Relaxed structures: P4/mbm Hf3Ge2(110) on Fm-3m LiI(110)

2 cells of Hf3Ge2(110) on 3 of LiI(110), with [001] along [1-1-2]; the film is strained by +3.1% and −0.8% in the plane and −0.7% along its normal. The learned potential PET-MAD placed the film on the substrate, for up to three pairs of terminations. DFT then relaxed up to 6 Å on each side of the interface, with the rest of the substrate held and the rest of the film rigid, and the same atoms of each slab alone.

The interface (24 Ge, 36 Hf, 27 I and 27 Li atoms), relaxed in r2SCAN+rVV10:
114
Lattice="4.2215 5.9701 0 -8.443 5.9701 0 0 0 46.08" pbc="T T F"
I -4.214 2.985 6.713
I 0.007 2.985 6.713
I -4.214 8.955 6.713
Li 0.002 0.009 7.14
Li -4.22 5.979 7.14
Li 0.002 5.98 7.14
Li -2.101 2.995 8.637
Li -6.322 8.965 8.637
Li -2.101 8.965 8.637
I -6.33 5.973 8.922
I -2.108 5.973 8.922
I 2.113 5.973 8.922
I -0.002 2.979 10.966
I -4.223 8.949 10.966
I -0.002 8.949 10.966
Li 0.001 0.003 11.053
Li -4.221 5.973 11.053
Li 0.001 5.973 11.053
Li -2.111 2.985 13.051
Li 2.111 2.985 13.051
I -6.332 5.97 13.051
I -2.111 5.97 13.051
I 2.111 5.97 13.051
Li -2.111 8.955 13.051
Li 0 0 15.162
I -4.221 2.985 15.162
I 0 2.985 15.162
Li -4.221 5.97 15.162
Li 0 5.97 15.162
I -4.221 8.955 15.162
Li -2.111 2.985 17.273
Li 2.111 2.985 17.273
I -6.332 5.97 17.273
I -2.111 5.97 17.273
I 2.111 5.97 17.273
Li -2.111 8.955 17.273
I 0.014 3.001 19.364
I -0.132 8.909 19.381
Li -4.139 5.934 19.531
Li -8.393 5.988 19.491
Li -0.128 5.954 19.541
I -4.183 8.991 19.485
Li -2.199 2.943 21.089
I -6.233 6.064 21.349
Li -6.323 8.941 21.255
I 1.96 6.127 21.429
Li -2.146 9.263 21.477
I -2.179 5.654 21.682
I 2.321 3.44 24.195
I 0.144 0.6 24.322
Li 1.141 6.608 24.329
I -2.236 8.964 24.379
Li -3.177 5.24 24.462
Li -0.754 3.479 24.655
Ge -2.985 2.804 25.715
Ge -0.848 5.792 25.755
Hf -6.121 7.229 26.206
Hf -4.043 10.287 26.231
Hf -5.076 4.338 26.832
Hf -3.004 7.237 26.836
Hf -0.95 1.317 26.942
Hf 1.213 4.359 26.909
Hf -1.913 4.282 27.75
Hf 0.201 7.279 27.757
Ge -7.216 5.802 28.125
Ge -5.108 8.768 28.102
Ge -1.89 2.03 29.425
Hf 0.836 2.34 29.405
Ge -4.116 3.614 29.388
Ge 0.226 5.013 29.417
Hf 2.964 5.313 29.395
Hf -4.744 6.288 29.382
Ge -2.012 6.584 29.391
Hf -2.61 9.251 29.359
Ge -7.219 5.792 30.723
Ge -5.104 8.784 30.718
Hf -1.945 4.307 31.095
Hf 0.165 7.292 31.095
Hf -0.891 1.328 31.912
Hf -5.114 4.307 31.913
Hf 1.22 4.313 31.912
Hf -3.003 7.292 31.913
Hf -6.17 7.295 32.73
Hf -4.059 10.28 32.73
Ge -3 2.816 33.096
Ge -0.89 5.801 33.096
Ge 0.101 0.623 34.402
Hf -0.523 3.305 34.401
Ge 2.212 3.608 34.402
Ge -6.108 5.013 34.399
Hf -3.37 5.313 34.399
Hf 1.587 6.29 34.401
Ge -3.997 7.998 34.399
Hf -1.26 8.298 34.399
Ge -3.002 2.817 35.733
Ge -0.891 5.802 35.733
Hf -6.169 7.294 36.108
Hf -4.059 10.279 36.108
Hf -0.89 1.323 36.859
Hf -5.118 4.311 36.855
Hf 1.221 4.308 36.859
Hf -3.007 7.296 36.855
Hf -1.953 4.311 37.809
Hf 0.157 7.296 37.809
Ge -7.226 5.798 38.249
Ge -5.116 8.783 38.249
Hf 0.722 2.421 39.161
Hf 2.833 5.406 39.161
Hf -4.62 6.196 39.159
Hf -2.509 9.181 39.159
Ge -1.907 2.038 39.398
Ge -4.106 3.594 39.398
Ge 0.204 5.024 39.398
Ge -1.996 6.579 39.398

The strained slab of P4/mbm Hf3Ge2(110) alone (24 Ge and 36 Hf atoms), relaxed in r2SCAN+rVV10:
60
Lattice="4.2215 5.9701 0 -8.443 5.9701 0 0 0 26.88" pbc="T T F"
Ge -3.026 2.818 6.589
Ge -0.914 5.802 6.588
Hf -6.198 7.303 7.036
Hf -4.078 10.274 7.035
Hf -0.999 1.208 7.722
Hf -5.053 4.427 7.723
Hf 1.279 4.427 7.722
Hf -3.109 7.177 7.723
Hf -1.942 4.29 8.621
Hf 0.112 7.315 8.621
Ge -7.248 5.802 8.959
Ge -5.136 8.788 8.962
Hf 0.806 2.347 10.228
Hf -2.636 9.258 10.228
Ge -1.901 2.013 10.256
Ge -4.15 3.621 10.258
Ge 0.219 5.01 10.257
Hf 2.936 5.319 10.253
Hf -4.766 6.286 10.252
Ge -2.048 6.594 10.258
Ge -7.248 5.803 11.566
Ge -5.137 8.788 11.566
Hf -1.969 4.309 11.943
Hf 0.141 7.294 11.943
Hf -0.915 1.329 12.76
Hf -5.138 4.308 12.76
Hf 1.196 4.314 12.76
Hf -3.027 7.293 12.76
Hf -6.194 7.296 13.577
Hf -4.083 10.281 13.577
Ge -3.024 2.817 13.944
Ge -0.914 5.803 13.944
Ge 0.078 0.624 15.25
Hf -0.547 3.306 15.249
Ge 2.188 3.609 15.25
Ge -6.132 5.014 15.246
Hf -3.394 5.314 15.246
Hf 1.563 6.291 15.249
Ge -4.021 7.999 15.246
Hf -1.284 8.299 15.246
Ge -3.026 2.818 16.58
Ge -0.915 5.803 16.58
Hf -6.193 7.295 16.956
Hf -4.083 10.28 16.956
Hf -0.914 1.324 17.707
Hf -5.142 4.312 17.703
Hf 1.197 4.309 17.707
Hf -3.031 7.297 17.703
Hf -1.977 4.312 18.657
Hf 0.133 7.297 18.657
Ge -7.25 5.8 19.096
Ge -5.139 8.785 19.096
Hf 0.698 2.422 20.009
Hf 2.809 5.407 20.009
Hf -4.644 6.197 20.006
Hf -2.533 9.182 20.006
Ge -1.931 2.04 20.245
Ge -4.13 3.595 20.245
Ge 0.18 5.025 20.245
Ge -2.019 6.581 20.245

The interface (24 Ge, 36 Hf, 27 I and 27 Li atoms), relaxed in r2SCAN+rVV10:
114
Lattice="4.2215 5.9701 0 -8.443 5.9701 0 0 0 48" pbc="T T F"
I -4.214 2.985 7.214
I 0.007 2.985 7.214
I -4.214 8.955 7.214
Li 0.002 0.009 7.642
Li -4.22 5.979 7.642
Li 0.002 5.98 7.642
Li -2.101 2.995 9.138
Li -6.322 8.965 9.138
Li -2.101 8.965 9.138
I -6.33 5.973 9.423
I -2.108 5.973 9.423
I 2.113 5.973 9.423
I -0.002 2.979 11.467
I -4.223 8.949 11.467
I -0.002 8.949 11.467
Li 0.001 0.003 11.554
Li -4.221 5.973 11.554
Li 0.001 5.973 11.554
Li -2.111 2.985 13.552
Li 2.111 2.985 13.552
I -6.332 5.97 13.552
I -2.111 5.97 13.552
I 2.111 5.97 13.552
Li -2.111 8.955 13.552
Li 0 0 15.663
I -4.221 2.985 15.663
I 0 2.985 15.663
Li -4.221 5.97 15.663
Li 0 5.97 15.663
I -4.221 8.955 15.663
Li -2.111 2.985 17.774
Li 2.111 2.985 17.774
I -6.332 5.97 17.774
I -2.111 5.97 17.774
I 2.111 5.97 17.774
Li -2.111 8.955 17.774
I -4.245 8.927 19.76
I 0.024 2.985 19.91
Li -8.343 5.944 19.914
Li -4.31 5.947 19.935
Li -0.065 5.982 19.851
I -0.043 8.945 19.982
Li -2.047 2.976 21.857
I -2.218 5.937 21.931
I 2.182 5.984 21.867
Li -6.225 8.822 21.905
Li -2.361 8.959 21.851
I -6.395 5.934 22.111
Li -0.028 5.504 23.315
I -4.28 8.964 23.84
I -0.2 3.054 24.263
Li -4.322 11.655 24.366
I 0.483 7.451 25.01
Li -5.665 7.198 25.568
Ge -8.017 6.356 27.148
Ge -5.786 4.824 27.16
Ge -3.608 7.862 27.231
Ge -5.846 9.477 27.215
Hf -0.014 3.043 27.305
Hf -3.167 5.26 27.429
Hf 1.964 6.105 27.369
Hf -0.981 8.188 27.418
Ge -2.61 2.695 28.392
Ge -0.561 5.594 28.386
Hf -5.828 7.144 28.78
Hf -3.697 10.108 28.853
Hf -0.529 1.146 29.719
Hf 1.58 4.143 29.744
Hf -4.761 4.183 29.743
Hf -2.678 7.116 29.763
Hf -1.594 4.145 30.531
Hf 0.522 7.132 30.481
Ge -6.867 5.652 30.878
Ge -4.771 8.614 30.88
Ge -1.533 1.864 32.209
Hf 1.204 2.164 32.209
Ge -3.767 3.444 32.212
Ge 0.578 4.849 32.209
Hf 3.315 5.149 32.209
Hf -4.392 6.127 32.211
Ge -1.656 6.429 32.212
Hf -2.281 9.112 32.211
Ge -6.872 5.639 33.516
Ge -4.761 8.624 33.516
Hf -1.592 4.144 33.882
Hf 0.519 7.129 33.882
Hf -0.538 1.164 34.699
Hf -4.76 4.143 34.7
Hf 1.573 4.149 34.699
Hf -2.65 7.128 34.7
Hf -5.817 7.131 35.516
Hf -3.706 10.116 35.516
Ge -2.648 2.652 35.882
Ge -0.538 5.637 35.882
Hf -0.173 3.141 37.188
Ge -5.727 4.83 37.177
Hf -3.018 5.152 37.188
Hf 1.938 6.126 37.188
Ge -8.016 6.45 37.176
Ge -3.616 7.815 37.177
Hf -0.907 8.137 37.188
Ge -5.906 9.435 37.176
Ge -2.649 2.65 38.475
Ge -0.539 5.635 38.475
Hf -5.82 7.133 38.78
Hf -3.71 10.119 38.78
Hf -0.538 1.155 39.742
Hf -4.761 4.141 39.742
Hf 1.573 4.14 39.742
Hf -2.65 7.126 39.742
Hf -1.6 4.145 40.38
Hf 0.511 7.13 40.38
Ge -6.865 5.641 40.816
Ge -4.754 8.626 40.816

The strained slab of P4/mbm Hf3Ge2(110) alone (24 Ge and 36 Hf atoms), relaxed in r2SCAN+rVV10:
60
Lattice="4.2215 5.9701 0 -8.443 5.9701 0 0 0 26.88" pbc="T T F"
Ge -5.77 4.827 6.574
Ge -8.007 6.409 6.574
Ge -3.659 7.812 6.574
Ge -5.896 9.394 6.574
Hf -0.067 3.033 6.851
Hf -3.156 5.218 6.851
Hf 2.045 6.018 6.851
Hf -1.045 8.203 6.851
Ge -2.667 2.633 7.779
Ge -0.556 5.618 7.779
Hf -5.833 7.111 8.182
Hf -3.722 10.096 8.182
Hf -0.544 1.131 9.167
Hf -4.79 4.134 9.167
Hf 1.567 4.116 9.167
Hf -2.678 7.12 9.167
Hf -1.612 4.126 9.921
Hf 0.499 7.111 9.921
Ge -6.888 5.617 10.281
Ge -4.777 8.603 10.281
Ge -1.551 1.844 11.635
Hf 1.187 2.144 11.635
Ge -3.784 3.424 11.638
Ge 0.56 4.829 11.635
Hf 3.298 5.129 11.635
Hf -4.409 6.106 11.637
Ge -1.673 6.409 11.638
Hf -2.298 9.091 11.637
Ge -6.889 5.619 12.942
Ge -4.778 8.604 12.942
Hf -1.609 4.124 13.308
Hf 0.501 7.109 13.308
Hf -0.555 1.144 14.125
Hf -4.778 4.123 14.126
Hf 1.555 4.129 14.125
Hf -2.667 7.108 14.126
Hf -5.834 7.111 14.942
Hf -3.724 10.096 14.942
Ge -2.666 2.632 15.308
Ge -0.555 5.617 15.308
Hf -0.19 3.121 16.614
Ge -5.745 4.809 16.603
Hf -3.035 5.132 16.614
Hf 1.92 6.106 16.614
Ge -8.034 6.43 16.602
Ge -3.634 7.794 16.603
Hf -0.924 8.117 16.614
Ge -5.923 9.415 16.602
Ge -2.667 2.63 17.901
Ge -0.556 5.615 17.901
Hf -5.838 7.113 18.206
Hf -3.727 10.098 18.206
Hf -0.555 1.135 19.168
Hf -4.778 4.121 19.168
Hf 1.556 4.12 19.168
Hf -2.667 7.106 19.168
Hf -1.617 4.124 19.805
Hf 0.494 7.109 19.805
Ge -6.882 5.621 20.242
Ge -4.772 8.606 20.242

The interface (24 Ge, 36 Hf, 27 I and 27 Li atoms), relaxed in r2SCAN+rVV10:
114
Lattice="4.2215 5.9701 0 -8.443 5.9701 0 0 0 48" pbc="T T F"
I -4.214 2.985 6.967
I 0.007 2.985 6.967
I -4.214 8.955 6.967
Li 0.002 0.009 7.395
Li -4.22 5.979 7.395
Li 0.002 5.98 7.395
Li -2.101 2.995 8.892
Li -6.322 8.965 8.892
Li -2.101 8.965 8.892
I -6.33 5.973 9.176
I -2.108 5.973 9.176
I 2.113 5.973 9.176
I -0.002 2.979 11.221
I -4.223 8.949 11.221
I -0.002 8.949 11.221
Li 0.001 0.003 11.308
Li -4.221 5.973 11.308
Li 0.001 5.973 11.308
Li -2.111 2.985 13.306
Li 2.111 2.985 13.306
I -6.332 5.97 13.306
I -2.111 5.97 13.306
I 2.111 5.97 13.306
Li -2.111 8.955 13.306
Li 0 0 15.417
I -4.221 2.985 15.417
I 0 2.985 15.417
Li -4.221 5.97 15.417
Li 0 5.97 15.417
I -4.221 8.955 15.417
Li -2.111 2.985 17.527
Li 2.111 2.985 17.527
I -6.332 5.97 17.527
I -2.111 5.97 17.527
I 2.111 5.97 17.527
Li -2.111 8.955 17.527
I 0.007 2.962 19.597
Li 4.172 5.912 19.606
Li -4.283 6.017 19.57
Li 0.052 5.951 19.61
I -4.273 8.931 19.571
I -0.008 8.959 19.662
I -2.086 5.918 21.563
Li -2.026 2.99 21.709
I -6.607 5.88 21.743
Li -2.098 8.955 21.732
Li 1.819 3.013 21.95
I 2.072 6.015 21.901
Li -4.319 5.726 23.249
I -4.233 8.413 23.484
Li -0.116 6.039 23.647
I -0.262 3.232 23.843
I -0.308 9.11 24.049
Li 0.056 0.437 24.267
Ge -6.74 7.299 26.322
Ge -4.622 10.447 26.346
Hf -6.084 4.661 26.433
Hf -4.14 7.791 26.384
Ge -3.668 5.279 27.475
Ge -1.629 8.153 27.525
Hf 1.716 3.623 27.87
Hf -0.418 0.676 27.954
Hf -1.512 3.771 28.656
Hf 0.502 6.623 28.667
Hf -5.799 6.674 28.827
Hf -3.669 9.709 28.825
Hf -4.743 3.723 29.499
Hf -2.641 6.699 29.563
Ge 0.537 2.252 29.925
Ge 2.616 5.203 29.916
Hf -1.951 1.74 31.191
Ge -2.572 4.407 31.205
Hf 0.15 4.734 31.21
Hf -7.55 5.697 31.24
Ge -0.453 7.409 31.21
Hf -5.418 8.674 31.245
Ge -4.787 5.975 31.261
Ge -2.668 8.973 31.258
Ge 0.54 2.219 32.55
Ge 2.651 5.204 32.55
Hf -4.734 3.709 32.916
Hf -2.624 6.694 32.916
Hf -1.569 3.714 33.733
Hf -5.792 6.693 33.734
Hf 0.541 6.699 33.733
Hf -3.681 9.678 33.734
Hf -0.516 0.726 34.55
Hf 1.594 3.711 34.55
Ge -3.679 5.203 34.917
Ge -1.568 8.188 34.917
Hf -3.308 2.702 36.249
Ge -0.59 3.019 36.237
Hf -6.137 4.702 36.181
Hf -1.198 5.687 36.249
Ge 1.521 6.005 36.237
Ge -6.795 7.405 36.185
Hf -4.026 7.687 36.181
Ge -4.684 10.39 36.185
Ge -3.663 5.189 37.55
Ge -1.552 8.174 37.55
Hf -0.52 0.728 37.887
Hf 1.591 3.713 37.887
Hf -5.802 6.701 38.598
Hf -3.692 9.686 38.598
Hf -1.567 3.702 38.795
Hf 0.544 6.687 38.795
Hf -4.848 3.787 39.542
Hf -2.737 6.772 39.542
Ge 0.549 2.208 39.926
Ge 2.659 5.193 39.926
Hf -7.505 5.666 40.907
Hf -5.394 8.651 40.907
Ge -4.845 6.024 41.102
Ge -2.735 9.009 41.102

The strained slab of P4/mbm Hf3Ge2(110) alone (24 Ge and 36 Hf atoms), relaxed in r2SCAN+rVV10:
60
Lattice="4.2215 5.9701 0 -8.443 5.9701 0 0 0 28" pbc="T T F"
Ge -6.799 7.341 6.54
Ge -4.684 10.332 6.54
Hf -6.26 4.726 6.748
Hf -4.15 7.712 6.745
Ge -3.751 5.191 7.757
Ge -1.64 8.175 7.757
Hf -0.433 0.606 8.169
Hf 1.673 3.593 8.15
Hf -1.538 3.757 8.925
Hf 0.449 6.567 8.925
Hf -5.838 6.659 9.096
Hf -3.721 9.653 9.096
Hf -4.766 3.67 9.792
Hf -2.669 6.664 9.803
Ge 0.483 2.202 10.178
Ge 2.589 5.179 10.178
Hf -1.989 1.706 11.465
Ge -2.599 4.376 11.476
Hf 0.125 4.689 11.48
Hf -7.585 5.663 11.51
Ge -4.823 5.94 11.526
Ge -0.488 7.361 11.476
Hf -5.46 8.637 11.518
Ge -2.704 8.935 11.526
Ge 0.504 2.182 12.817
Ge 2.615 5.167 12.817
Hf -4.77 3.672 13.183
Hf -2.659 6.657 13.183
Hf -1.605 3.677 14
Hf -5.828 6.656 14.001
Hf 0.506 6.662 14
Hf -3.717 9.641 14.001
Hf -0.552 0.689 14.818
Hf 1.559 3.674 14.818
Ge -3.714 5.166 15.184
Ge -1.604 8.151 15.184
Hf -6.172 4.665 16.448
Hf -4.062 7.65 16.448
Hf -3.344 2.665 16.516
Ge -0.625 2.982 16.504
Hf -1.233 5.65 16.516
Ge 1.485 5.968 16.504
Ge -6.831 7.368 16.452
Ge -4.72 10.353 16.452
Ge -3.699 5.152 17.817
Ge -1.588 8.137 17.817
Hf -0.555 0.691 18.154
Hf 1.555 3.676 18.154
Hf -5.838 6.664 18.865
Hf -3.727 9.649 18.865
Hf -1.603 3.665 19.062
Hf 0.508 6.65 19.062
Hf -4.883 3.75 19.809
Hf -2.773 6.735 19.809
Ge 0.513 2.171 20.193
Ge 2.624 5.156 20.193
Hf -7.541 5.629 21.174
Hf -5.43 8.614 21.174
Ge -4.881 5.987 21.37
Ge -2.77 8.972 21.37
